Relaxed structures from a DFT study of F on O's site in amorphous InGaZnO4 (cooled at 270 K/ps)

They can include metastable forms and reference structures, such as a clean host or a free molecule. Learned potentials proposed many of the starting structures, and made any amorphous part.

A periodic cell (1 F, 24 Ga, 24 In, 95 O and 24 Zn atoms, charge -1), relaxed in r2SCAN:
168
Lattice="12.9055 0 0 0 12.9055 0 0 0 12.9055" pbc="T T T"
O 7.778 1.036 0.002
O 6.013 9.593 0.108
Zn 10.998 11.016 0.096
Ga 3.927 2.753 0.263
In 10.191 7.582 0.265
O 0.293 1.323 0.448
O 10.969 5.561 0.483
O 2.709 9.706 0.514
Zn 12.21 3.204 0.58
In 3.863 6.168 0.645
Zn 1.25 11.158 0.719
O 7.938 3.841 0.936
In 0.262 6.745 0.989
O 5.257 12.343 0.967
O 0.79 4.661 1.079
O 9.169 11.197 1.122
O 8.428 8.469 1.237
O 12.491 10.46 1.152
In 9.525 0.433 1.438
Zn 9.717 4.42 1.431
O 5.321 2.621 1.498
O 10.639 2.676 1.695
O 2.776 2.286 1.939
In 6.42 8.549 1.938
O 4.431 7.748 2.018
O 11.529 7.853 1.977
Ga 1.13 1.284 2.105
Ga 2.869 8.807 2.134
Ga 6.753 3.518 2.236
O 1.682 12.447 2.174
O 3.617 5.142 2.454
O 1.535 7.607 2.497
Zn 9.006 9.995 2.641
Zn 6.355 11.929 2.575
Zn 12.324 9.483 2.815
O 7.972 0.102 2.879
In 1.812 4.152 2.852
O 11.03 0.283 3.029
O 9.264 5.508 2.968
In 4.485 1.768 3.202
O 0.319 2.578 3.156
Zn 10.565 6.815 3.241
O 7.053 10.154 3.207
O 6.386 4.99 3.317
O 3.477 10.027 3.351
In 11.179 2.303 3.787
O 6.627 2.367 3.778
In 4.557 6.363 3.821
O 10.604 10.189 3.796
O 4.772 12.678 3.773
O 6.394 7.48 3.873
In 2.705 11.925 3.851
Ga 7.864 6.154 3.954
Ga 7.917 1.088 4.406
O 8.897 7.807 4.365
O 0.599 9.346 4.427
Ga 11.077 11.915 4.35
O 1.695 5.317 4.596
O 11.938 6.888 4.624
O 2.266 0.904 4.72
O 9.271 2.266 4.714
O 4.136 3.077 4.781
In 1.134 7.354 4.763
O 3.38 7.769 5.183
In 7.021 9.023 5.22
Ga 3.618 9.592 5.209
O 12.828 12.012 5.16
In 6.065 3.904 5.282
Zn 5.469 12.051 5.511
O 10.936 4.085 5.563
O 7.851 5.227 5.599
In 10.31 8.715 5.569
O 9.955 12.573 5.642
O 5.297 10.163 5.682
O 2.433 10.907 5.743
O 7.182 0.041 5.801
Ga 0.82 0.598 5.814
O 12.256 1.703 5.82
O 4.743 5.504 5.794
Zn 2.863 4.662 5.943
Ga 11.578 5.755 5.995
Ga 0.506 10.406 5.997
Zn 3.43 1.814 6.058
In 8.986 3.523 6.44
O 8.577 9.745 6.4
O 11.665 9.842 6.508
O 7.005 2.616 6.664
O 4.662 0.421 6.949
O 10.388 6.879 6.895
Zn 10.867 0.677 7.035
Ga 12.011 3.182 6.989
O 12.863 4.861 7.046
O 6.484 7.754 7.041
In 8.731 11.671 7.038
In 4.438 7.177 7.137
O 0.627 7.471 7.123
Zn 8.269 6.369 7.154
O 2.794 3.219 7.257
O 1.705 0.66 7.453
Ga 6.468 1.007 7.464
O 10.338 2.444 7.696
O 2.816 5.945 7.711
O 3.433 8.84 7.931
O 0.7 10.611 7.994
Ga 3.299 0.065 8.185
O 8.304 4.608 8.224
Zn 11.714 7.528 8.231
Ga 1.01 5.778 8.305
Zn 1.482 8.762 8.293
Zn 11.59 10.539 8.324
O 7.321 12.445 8.339
O 10.51 12.162 8.365
O 12.796 2.488 8.54
Ga 1.703 2.493 8.64
Zn 3.581 4.539 8.723
O 8.428 7.244 8.903
Ga 6.842 8.234 8.907
O 6.056 10.046 8.934
O 6.207 1.75 9.168
Ga 4.236 9.845 9.201
O 3.313 11.474 9.207
Zn 7.473 3.213 9.325
O 11.071 8.96 9.337
O 3.224 1.524 9.374
O 12.793 6.506 9.542
O 1.791 4.267 9.584
O 5.474 7.255 9.709
O 4.931 4.067 9.846
O 10.499 4.658 9.803
In 10.947 2.673 9.873
Ga 8.854 5.558 9.897
Ga 6.785 11.531 9.864
In 1.366 11.235 10.039
Ga 4.744 2.253 10.155
F 0.834 0.567 10.338
Zn 9.443 8.451 10.285
O 1.34 9.143 10.291
In 11.355 0.009 10.411
O 8.845 2.235 10.589
O 7.5 4.632 10.837
Zn 5.755 5.519 10.848
O 7.44 8.825 10.837
O 12.34 11.144 10.823
O 8.281 11.541 10.91
Zn 12.222 9.085 10.967
O 4.148 9.345 11.032
In 11.637 5.721 11.191
O 9.665 6.728 11.214
O 5.577 12.115 11.172
Zn 8.819 0.439 11.337
Ga 5.738 8.298 11.479
O 12.55 3.808 11.619
Zn 2.355 8.436 11.729
In 1.695 4.326 11.755
O 5.157 1.923 11.913
O 2.512 2.305 11.966
O 10.154 9.421 12.035
Ga 1.526 0.825 12.093
Zn 7.963 3.096 12.116
O 2.222 12 12.059
O 12.272 7.562 12.168
O 5.523 6.728 12.403
O 10.486 12.881 12.428
O 3.7 4.44 12.468
O 2.1 6.731 12.533
In 8.159 10.1 12.496
In 4.301 10.956 12.548
Ga 6.08 0.451 12.558

A periodic cell (1 F, 24 Ga, 24 In, 95 O and 24 Zn atoms, charge -1), relaxed in HSE06:
168
Lattice="12.9055 0 0 0 12.9055 0 0 0 12.9055" pbc="T T T"
O 7.778 0.996 0.029
O 6.027 9.585 0.103
Zn 10.995 10.981 0.112
In 10.2 7.562 0.247
Ga 3.94 2.755 0.277
O 0.333 1.356 0.449
O 10.934 5.567 0.458
O 2.73 9.725 0.511
Zn 12.256 3.292 0.63
In 3.861 6.176 0.661
Zn 1.266 11.178 0.732
O 7.948 3.817 0.938
In 0.281 6.768 0.989
O 5.256 12.324 0.957
O 9.155 11.15 1.125
O 0.773 4.726 1.189
O 8.425 8.435 1.226
O 12.507 10.471 1.158
In 9.485 0.353 1.439
Zn 9.713 4.433 1.45
O 5.332 2.626 1.507
O 10.697 2.744 1.728
In 6.428 8.535 1.924
O 2.8 2.305 1.953
O 4.442 7.76 2.023
O 11.528 7.849 1.961
Ga 1.157 1.307 2.101
Ga 2.886 8.821 2.124
Ga 6.764 3.523 2.239
O 1.693 12.468 2.181
O 3.619 5.166 2.466
O 1.538 7.648 2.488
Zn 8.997 9.942 2.644
Zn 6.343 11.91 2.577
Zn 12.321 9.474 2.811
O 7.956 0.088 2.891
In 1.819 4.165 2.882
O 10.985 0.272 3.016
O 9.255 5.54 2.969
In 4.508 1.783 3.206
O 0.347 2.565 3.182
Zn 10.584 6.816 3.244
O 7.041 10.129 3.198
O 6.394 4.988 3.324
O 3.466 10.05 3.338
In 11.188 2.286 3.758
O 6.647 2.375 3.776
In 4.572 6.369 3.818
O 10.597 10.185 3.799
In 2.715 11.945 3.846
O 4.768 12.697 3.772
O 6.4 7.478 3.869
Ga 7.867 6.164 3.965
Ga 11.052 11.913 4.343
Ga 7.925 1.088 4.407
O 8.888 7.826 4.385
O 0.583 9.332 4.442
O 1.722 5.336 4.604
O 11.968 6.838 4.601
O 2.256 0.895 4.729
O 9.289 2.255 4.707
In 1.132 7.353 4.743
O 4.161 3.062 4.79
O 3.388 7.786 5.169
In 7 9.024 5.22
Ga 3.609 9.609 5.181
O 12.792 12.011 5.177
In 6.071 3.909 5.274
Zn 5.463 12.065 5.517
O 10.918 4.093 5.594
O 7.851 5.227 5.602
In 10.271 8.747 5.588
O 9.926 12.557 5.632
O 5.288 10.172 5.656
O 2.417 10.91 5.713
O 7.174 0.061 5.808
Ga 0.81 0.591 5.811
O 12.248 1.699 5.81
O 4.751 5.511 5.777
Zn 2.878 4.674 5.951
Ga 11.582 5.756 5.994
Ga 0.486 10.402 5.994
Zn 3.418 1.81 6.055
In 8.983 3.513 6.42
O 8.543 9.774 6.391
O 11.659 9.813 6.525
O 7.004 2.629 6.659
O 10.399 6.896 6.875
O 4.651 0.421 6.955
Zn 10.868 0.66 7.007
Ga 12.004 3.18 6.977
O 12.866 4.857 7.035
O 6.446 7.766 7.045
In 8.716 11.685 7.049
In 4.413 7.196 7.095
O 0.642 7.467 7.126
O 2.788 3.219 7.247
Zn 8.303 6.35 7.159
O 1.704 0.666 7.445
Ga 6.454 1.018 7.459
O 10.32 2.423 7.671
O 2.831 5.95 7.71
O 3.444 8.836 7.95
O 0.702 10.609 7.982
Ga 3.29 0.075 8.192
O 8.349 4.593 8.223
Zn 11.731 7.547 8.21
Ga 1.009 5.781 8.287
Zn 1.496 8.773 8.287
Zn 11.59 10.55 8.336
O 10.487 12.159 8.346
O 7.3 12.449 8.341
O 12.78 2.489 8.523
Ga 1.685 2.496 8.62
Zn 3.579 4.521 8.705
O 8.408 7.23 8.896
Ga 6.825 8.217 8.903
O 6.056 10.039 8.951
O 6.167 1.78 9.139
Ga 4.238 9.85 9.21
O 3.299 11.474 9.199
Zn 7.449 3.224 9.313
O 11.068 8.957 9.332
O 3.211 1.535 9.367
O 12.775 6.485 9.521
O 1.792 4.264 9.559
O 5.483 7.259 9.75
In 10.845 2.606 9.802
O 4.894 4.071 9.882
O 10.487 4.589 9.884
Ga 8.868 5.542 9.905
Ga 6.781 11.527 9.866
In 1.368 11.231 10.04
Ga 4.727 2.255 10.17
Zn 9.44 8.44 10.269
O 1.343 9.15 10.296
In 11.362 0.013 10.437
F 0.822 0.58 10.353
O 8.781 2.201 10.579
O 7.497 4.635 10.826
O 7.451 8.814 10.841
O 12.333 11.146 10.76
Zn 5.755 5.523 10.861
Zn 12.229 9.057 10.944
O 8.262 11.523 10.921
O 4.159 9.351 11.036
In 11.657 5.706 11.19
O 9.692 6.723 11.179
O 5.571 12.116 11.17
Zn 8.808 0.418 11.357
Ga 5.749 8.288 11.481
O 12.653 3.898 11.689
In 1.755 4.326 11.712
Zn 2.372 8.446 11.73
O 5.179 1.926 11.92
O 2.555 2.298 11.96
O 10.158 9.4 12.042
O 2.211 12.007 12.047
Ga 1.542 0.839 12.089
Zn 7.951 3.097 12.109
O 12.289 7.546 12.165
O 5.518 6.731 12.426
O 10.476 12.849 12.441
O 3.693 4.443 12.503
O 2.123 6.745 12.543
In 8.166 10.069 12.488
In 4.319 10.945 12.544
Ga 6.078 0.44 12.56

A periodic cell (24 Ga, 24 In, 96 O and 24 Zn atoms), relaxed in r2SCAN:
168
Lattice="12.9055 0 0 0 12.9055 0 0 0 12.9055" pbc="T T T"
O 6.033 9.572 0.135
Ga 3.91 2.742 0.248
Zn 11.082 10.819 0.17
In 10.143 7.52 0.342
O 0.286 1.312 0.426
O 10.976 5.493 0.501
O 2.73 9.664 0.513
Zn 12.174 3.12 0.552
In 3.878 6.132 0.643
Zn 1.262 11.141 0.702
O 7.954 3.774 0.862
O 5.338 12.323 0.937
O 0.783 4.607 1.002
In 0.268 6.726 1.02
O 9.203 11.2 1.142
O 8.426 8.454 1.321
O 12.553 10.431 1.311
Zn 9.705 4.348 1.421
In 9.61 0.417 1.465
O 5.296 2.618 1.49
O 10.602 2.559 1.708
O 2.755 2.291 1.941
O 4.417 7.72 2.029
O 11.521 7.806 2.021
In 6.407 8.534 1.961
Ga 1.122 1.269 2.073
Ga 2.858 8.786 2.142
Ga 6.743 3.53 2.158
O 1.678 12.444 2.181
O 3.582 5.117 2.445
O 1.516 7.592 2.534
Zn 6.358 11.903 2.565
Zn 9.014 9.992 2.664
O 7.966 0.123 2.821
In 1.779 4.126 2.837
O 9.26 5.468 2.938
Zn 12.352 9.417 2.911
O 0.288 2.561 3.135
O 10.982 0.233 3.167
In 4.456 1.764 3.191
O 7.057 10.146 3.235
O 6.371 4.988 3.259
Zn 10.564 6.758 3.288
O 3.442 10.003 3.376
O 6.621 2.4 3.749
O 4.746 12.67 3.744
In 11.179 2.257 3.841
In 4.53 6.34 3.812
Ga 7.862 6.114 3.929
O 6.383 7.443 3.874
O 10.58 10.17 3.875
In 2.658 11.903 3.868
Ga 7.876 1.13 4.319
O 8.903 7.727 4.424
O 0.592 9.296 4.538
Ga 11.105 11.868 4.484
O 1.689 5.267 4.609
O 11.941 6.857 4.66
O 2.266 0.887 4.76
O 9.268 2.19 4.796
O 4.14 3.041 4.806
In 1.146 7.308 4.812
In 6.061 3.898 5.247
O 3.386 7.743 5.2
In 6.99 8.953 5.217
Ga 3.615 9.572 5.233
O 12.874 11.976 5.191
Zn 5.384 12.05 5.484
O 10.917 4.068 5.578
O 7.842 5.175 5.569
In 10.328 8.691 5.595
O 7.129 0.073 5.727
O 5.306 10.154 5.686
Ga 0.819 0.582 5.848
O 4.725 5.468 5.783
O 2.457 10.902 5.784
O 12.256 1.683 5.856
O 10.104 12.479 5.926
Zn 2.853 4.598 5.962
Ga 11.569 5.735 6.034
Zn 3.424 1.793 6.087
Ga 0.52 10.385 6.083
O 8.543 9.683 6.386
In 8.971 3.504 6.469
O 11.627 9.883 6.562
O 6.926 2.654 6.765
In 8.472 11.643 6.771
O 10.397 6.878 6.927
O 4.665 0.392 6.976
Ga 11.995 3.159 6.979
O 12.841 4.829 7.098
Zn 8.272 6.411 7.113
In 4.441 7.121 7.138
O 6.497 7.692 7.059
O 0.636 7.434 7.16
Zn 10.899 0.659 7.305
O 2.738 3.16 7.3
O 1.69 0.633 7.498
Ga 6.447 0.994 7.508
O 2.824 5.887 7.744
O 10.335 2.476 7.763
O 3.482 8.795 7.932
O 0.723 10.565 8.047
O 8.246 4.682 8.176
Ga 3.287 12.901 8.193
Ga 1.014 5.777 8.321
Zn 11.71 7.495 8.289
Zn 1.53 8.734 8.313
O 7.368 12.428 8.307
Zn 11.598 10.542 8.375
O 12.744 2.439 8.583
Ga 1.67 2.367 8.709
Zn 3.535 4.445 8.757
O 10.967 12.338 8.784
O 8.471 7.258 8.921
Ga 6.862 8.194 8.938
O 6.093 10.007 8.907
Zn 6.939 3.545 8.982
O 6.264 1.711 9.23
Ga 4.268 9.805 9.213
O 3.348 11.423 9.222
O 3.235 1.451 9.403
O 11.118 8.951 9.402
O 1.774 4.182 9.625
O 10.536 4.867 9.639
O 12.852 6.513 9.608
O 5.028 4 9.748
O 5.542 7.169 9.77
Ga 6.847 11.468 9.846
In 11.134 2.94 9.863
Ga 8.827 5.561 9.878
In 1.408 11.245 10.126
Ga 4.75 2.16 10.178
O 1.46 9.11 10.276
O 0.689 0.449 10.379
Zn 9.476 8.431 10.357
In 11.634 12.696 10.706
O 7.543 4.46 10.776
O 9.595 2.073 10.888
O 7.45 8.826 10.857
Zn 12.391 8.952 10.95
O 8.358 11.474 10.874
Zn 5.784 5.433 10.952
O 4.211 9.308 11.044
O 5.646 12.074 11.141
In 11.592 5.753 11.226
O 12.52 10.899 11.244
Zn 8.977 0.302 11.323
O 9.585 6.677 11.295
O 12.443 3.751 11.545
Ga 5.778 8.254 11.509
In 1.668 4.316 11.777
Zn 2.425 8.41 11.752
O 5.106 1.851 11.928
Ga 1.503 0.811 12.004
O 2.474 2.325 11.985
Zn 8.164 2.992 12.01
O 10.105 9.345 12.118
O 2.34 12.009 12.129
O 12.253 7.521 12.217
O 3.761 4.431 12.396
Ga 6.132 0.425 12.512
O 2.103 6.699 12.549
O 5.585 6.686 12.459
In 8.159 10.089 12.533
In 4.32 10.954 12.545
O 10.614 12.752 12.481
O 7.837 1.044 12.746
